Relaxed point defects in BiIn2Se4I (Pnma)

Each is one defect in a periodic cell, named by the atoms that it adds and removes. Nearby atoms may have rearranged, and its site needn't be the most stable one. Unless it was free, the lattice is the bulk crystal's, which may come from another functional.

One interstitial Zn atom (Bi12I12In24Se48Zn, charge +2), relaxed in r2SCAN+rVV10:
97
Lattice="0 -12.305 0 -13.7061 0 0 0 0 -16.8201" pbc="T T T"
In -3.327 -11.154 -16.653
In -3.333 -7.308 -16.658
Se -8.396 -11.313 -16.638
Se -8.395 -7.151 -16.636
In -3.218 -3.079 -16.53
Se -1.376 -9.228 -16.108
Se -1.376 -5.165 -16.074
Se -1.378 -0.992 -16.076
Bi -13.071 -3.078 -14.879
Bi -13.047 -11.278 -14.826
Bi -13.044 -7.182 -14.824
Se -11.17 -5.124 -14.46
Se -11.171 -1.027 -14.46
Se -11.158 -9.23 -14.414
In -5.368 -9.234 -14.445
In -5.266 -5.113 -14.275
In -5.273 -1.049 -14.282
Se -3.761 -11.26 -13.97
Se -3.759 -7.212 -13.97
Se -3.697 -3.078 -13.831
I -7.71 -9.233 -13.082
I -7.71 -5.112 -13.102
I -7.712 -1.046 -13.098
I -0.814 -5.129 -12.152
I -0.811 -1.025 -12.15
I -0.824 -9.229 -12.139
Se -10.685 -3.075 -11.174
Se -10.679 -11.28 -11.146
Se -10.68 -7.171 -11.148
Se -4.473 -9.224 -10.819
Se -4.464 -5.137 -10.805
Se -4.465 -1.009 -10.805
In -12.23 -9.225 -10.667
In -12.23 -5.118 -10.66
In -12.227 -1.029 -10.661
Bi -6.353 -11.269 -10.285
Bi -6.353 -7.181 -10.284
Bi -6.34 -3.074 -10.271
Se -8.33 -9.225 -9.065
Se -8.344 -5.094 -9.044
Se -8.342 -1.054 -9.046
Se -1.575 -11.29 -8.703
Se -1.575 -7.166 -8.705
Se -1.563 -3.074 -8.707
In -10.387 -11.265 -8.398
In -3.309 -9.229 -8.413
In -10.381 -7.18 -8.401
In -3.334 -5.112 -8.381
In -10.353 -3.071 -8.409
In -3.335 -1.04 -8.381
Se -12.144 -9.223 -8.059
Se -12.113 -5.107 -8.048
Se -12.115 -1.037 -8.049
Se -5.392 -11.281 -7.745
Se -5.39 -7.171 -7.745
Se -5.363 -3.073 -7.732
Bi -7.347 -9.227 -6.535
Bi -7.325 -5.175 -6.541
Bi -7.324 -0.974 -6.543
In -1.533 -11.278 -6.089
In -1.529 -7.176 -6.091
In -1.499 -3.074 -6.095
Se -9.232 -11.275 -5.997
Se -9.232 -7.18 -5.995
Se -9.177 -3.075 -5.91
Se -3.09 -9.225 -5.65
Se -3.063 -5.114 -5.618
Se -3.065 -1.036 -5.616
I -12.926 -11.259 -4.643
I -12.924 -7.194 -4.641
I -12.9 -3.073 -4.624
I -5.976 -11.31 -3.719
I -5.978 -7.144 -3.714
I -6.145 -3.077 -3.501
In -8.926 -3.076 -2.951
Se -10.157 -5.324 -2.918
Se -10.158 -0.828 -2.92
Se -9.949 -9.231 -2.835
In -8.37 -11.264 -2.436
In -8.372 -7.198 -2.436
Se -2.452 -11.301 -2.331
Se -2.45 -7.166 -2.334
Se -2.439 -3.08 -2.285
Bi -0.547 -9.232 -1.924
Bi -0.531 -5.127 -1.864
Bi -0.532 -1.03 -1.866
Zn -6.33 -3.081 -0.813
Se -12.248 -3.08 -0.663
Se -12.272 -11.236 -0.633
Se -12.271 -7.225 -0.631
Se -5.215 -9.235 -0.236
In -10.286 -5.253 -0.17
In -10.293 -0.902 -0.172
In -10.133 -9.231 -0.078
Se -5.159 -5.074 -0.088
Se -8.621 -3.075 -0.12
Se -5.16 -1.087 -0.091

One interstitial Zn atom (Bi12I12In24Se48Zn), relaxed in r2SCAN+rVV10:
97
Lattice="0 -12.305 0 -13.7061 0 0 0 0 -16.8201" pbc="T T T"
In -3.549 -7.177 -16.771
In -3.403 -11.339 -16.674
In -10.083 -9.196 -16.73
In -10.078 -5.154 -16.725
In -3.41 -3.02 -16.676
In -10.065 -1.023 -16.696
Se -8.306 -7.175 -16.466
Se -8.331 -11.26 -16.44
Se -8.325 -3.086 -16.441
Se -1.407 -9.235 -16.058
Se -1.41 -5.125 -16.056
Se -1.493 -1.027 -15.908
Bi -13.153 -7.176 -14.887
Bi -13.136 -11.253 -14.815
Bi -13.133 -3.098 -14.814
In -5.384 -9.236 -14.474
In -5.389 -5.124 -14.471
In -5.373 -1.026 -14.458
Se -11.245 -9.216 -14.341
Se -11.245 -5.137 -14.334
Se -11.252 -1.022 -14.316
Se -3.828 -7.179 -14.029
Se -3.847 -11.27 -13.943
Se -3.851 -3.089 -13.945
I -7.716 -9.21 -13.038
I -7.725 -5.134 -13.042
I -7.719 -1.026 -13.047
I -0.851 -9.21 -12.177
I -0.857 -5.146 -12.172
I -0.835 -1.024 -12.147
Se -10.713 -11.272 -11.106
Se -10.724 -7.179 -11.098
Se -10.717 -3.088 -11.103
Se -4.535 -1.027 -10.882
Se -4.509 -9.211 -10.845
Se -4.509 -5.147 -10.846
In -12.261 -1.025 -10.654
In -12.285 -9.229 -10.649
In -12.29 -5.131 -10.648
Bi -6.391 -11.261 -10.272
Bi -6.392 -7.18 -10.285
Bi -6.391 -3.098 -10.275
Se -8.342 -1.028 -9.06
Se -8.358 -9.228 -9.041
Se -8.361 -5.133 -9.045
Se -1.551 -11.21 -8.937
Se -1.551 -3.145 -8.936
Se -1.57 -7.18 -8.782
In -3.235 -1.027 -8.616
In -3.357 -5.154 -8.453
In -10.386 -11.277 -8.365
In -3.36 -9.208 -8.449
In -10.392 -7.179 -8.351
In -10.391 -3.084 -8.363
Se -12.162 -9.23 -8.04
Se -12.166 -5.133 -8.039
Se -12.158 -1.027 -8.048
Se -5.382 -11.254 -7.753
Se -5.385 -3.108 -7.756
Se -5.389 -7.184 -7.744
Bi -7.352 -9.242 -6.514
Bi -7.353 -5.123 -6.519
Bi -7.339 -1.031 -6.531
In -1.347 -11.237 -6.358
In -1.342 -3.12 -6.358
In -1.413 -7.179 -6.17
Se -9.234 -11.298 -5.964
Se -9.245 -7.184 -5.952
Se -9.235 -3.07 -5.964
Se -2.91 -1.028 -5.955
Se -2.943 -9.257 -5.723
Se -2.941 -5.098 -5.728
I -12.834 -11.246 -4.717
I -12.829 -3.119 -4.715
I -12.856 -7.186 -4.629
I -6.016 -3.063 -3.755
I -6.015 -11.292 -3.749
I -5.963 -7.178 -3.716
Bi -1.131 -1.029 -3.164
Se -9.857 -9.232 -2.662
Se -9.853 -5.118 -2.663
Se -9.863 -1.02 -2.636
Se -2.565 -11.076 -2.371
Se -2.569 -3.288 -2.37
In -8.282 -7.175 -2.27
Se -2.338 -7.179 -2.331
In -8.284 -11.282 -2.235
In -8.285 -3.066 -2.236
Bi -0.496 -9.252 -1.794
Bi -0.498 -5.104 -1.791
Zn -13.566 -1.027 -0.888
Se -12.19 -11.3 -0.556
Se -12.171 -7.178 -0.599
Se -12.186 -3.06 -0.554
Se -5.223 -9.27 -0.252
Se -5.23 -5.09 -0.25
Se -5.223 -1.025 -0.246

One interstitial Zn atom (Bi12I12In24Se48Zn, charge +1, atomic moments summing to 0.6 μB), relaxed in r2SCAN+rVV10:
97
Lattice="0 -12.305 0 -13.7061 0 0 0 0 -16.8201" pbc="T T T"
Se -8.428 -11.267 -16.456
Se -8.426 -7.198 -16.457
Se -1.466 -9.22 -16.158
Se -1.528 -5.128 -16.187
Se -1.533 -1.033 -16.189
Se -8.629 -3.073 -16.013
Bi -13.317 -11.215 -14.98
Bi -13.319 -7.257 -14.976
Bi -13.352 -3.082 -15.028
In -5.493 -9.23 -14.582
In -5.506 -5.114 -14.615
In -5.504 -1.048 -14.613
Se -11.379 -5.116 -14.462
Se -11.38 -1.037 -14.463
Se -11.377 -9.235 -14.428
Se -3.927 -11.301 -14.173
Se -3.934 -7.162 -14.159
Se -3.944 -3.082 -14.104
Zn -9.898 -3.079 -13.797
I -7.738 -9.225 -13.044
I -7.722 -5.184 -12.976
I -7.722 -0.955 -12.978
I -0.861 -9.23 -12.177
I -0.853 -5.12 -12.156
I -0.855 -1.039 -12.162
Se -10.629 -3.073 -11.348
Se -10.655 -11.256 -11.209
Se -10.65 -7.197 -11.212
Se -4.407 -9.229 -10.809
In -12.186 -5.139 -10.804
Se -4.402 -5.14 -10.806
In -12.191 -1.01 -10.802
Se -4.405 -1.005 -10.809
In -12.235 -9.223 -10.724
Bi -6.27 -3.073 -10.254
Bi -6.275 -11.265 -10.236
Bi -6.271 -7.189 -10.239
Se -8.302 -9.225 -9.069
Se -8.303 -5.094 -9.065
Se -8.307 -1.057 -9.065
Se -1.518 -11.278 -8.738
Se -1.512 -7.174 -8.733
Se -1.531 -3.071 -8.723
In -10.335 -11.277 -8.444
In -3.271 -9.225 -8.378
In -10.33 -7.167 -8.447
In -3.278 -5.127 -8.383
In -3.284 -1.022 -8.382
In -10.23 -3.07 -8.33
Se -12.067 -5.061 -8.198
Se -12.068 -1.081 -8.195
Se -12.105 -9.221 -8.115
Se -5.336 -11.275 -7.698
Se -5.333 -7.185 -7.699
Se -5.337 -3.073 -7.719
Bi -7.372 -9.227 -6.504
Bi -7.335 -5.117 -6.485
Bi -7.335 -1.032 -6.485
In -1.391 -11.277 -6.128
In -1.392 -7.176 -6.122
In -1.411 -3.072 -6.112
Se -9.252 -11.294 -6.001
Se -9.25 -7.163 -6
Se -9.209 -3.078 -5.9
Se -2.944 -9.227 -5.639
Se -2.949 -5.134 -5.638
Se -2.948 -1.01 -5.634
I -12.803 -3.074 -4.654
I -12.803 -11.281 -4.642
I -12.801 -7.168 -4.637
I -5.846 -3.077 -3.98
I -5.994 -11.268 -3.752
I -5.995 -7.195 -3.753
Se -9.861 -9.237 -2.728
Se -9.687 -5.015 -2.662
Se -9.682 -1.151 -2.665
Se -2.428 -11.259 -2.403
Se -2.425 -7.202 -2.419
Se -2.429 -3.086 -2.44
In -8.298 -11.292 -2.263
In -8.302 -7.182 -2.266
In -7.856 -3.086 -1.974
Bi -0.515 -9.227 -1.921
Bi -0.52 -5.116 -1.916
Bi -0.523 -1.048 -1.917
Se -12.26 -11.304 -0.677
Se -12.255 -7.163 -0.672
Se -12.298 -3.077 -0.719
Se -5.379 -9.235 -0.38
Se -5.398 -5.083 -0.407
Se -5.404 -1.089 -0.406
In -3.68 -11.313 -0.087
In -3.661 -7.165 -0.083
In -10.187 -9.234 0
In -10.193 -5.166 -0.036
In -3.555 -3.083 -0.031
In -10.199 -0.993 -0.041
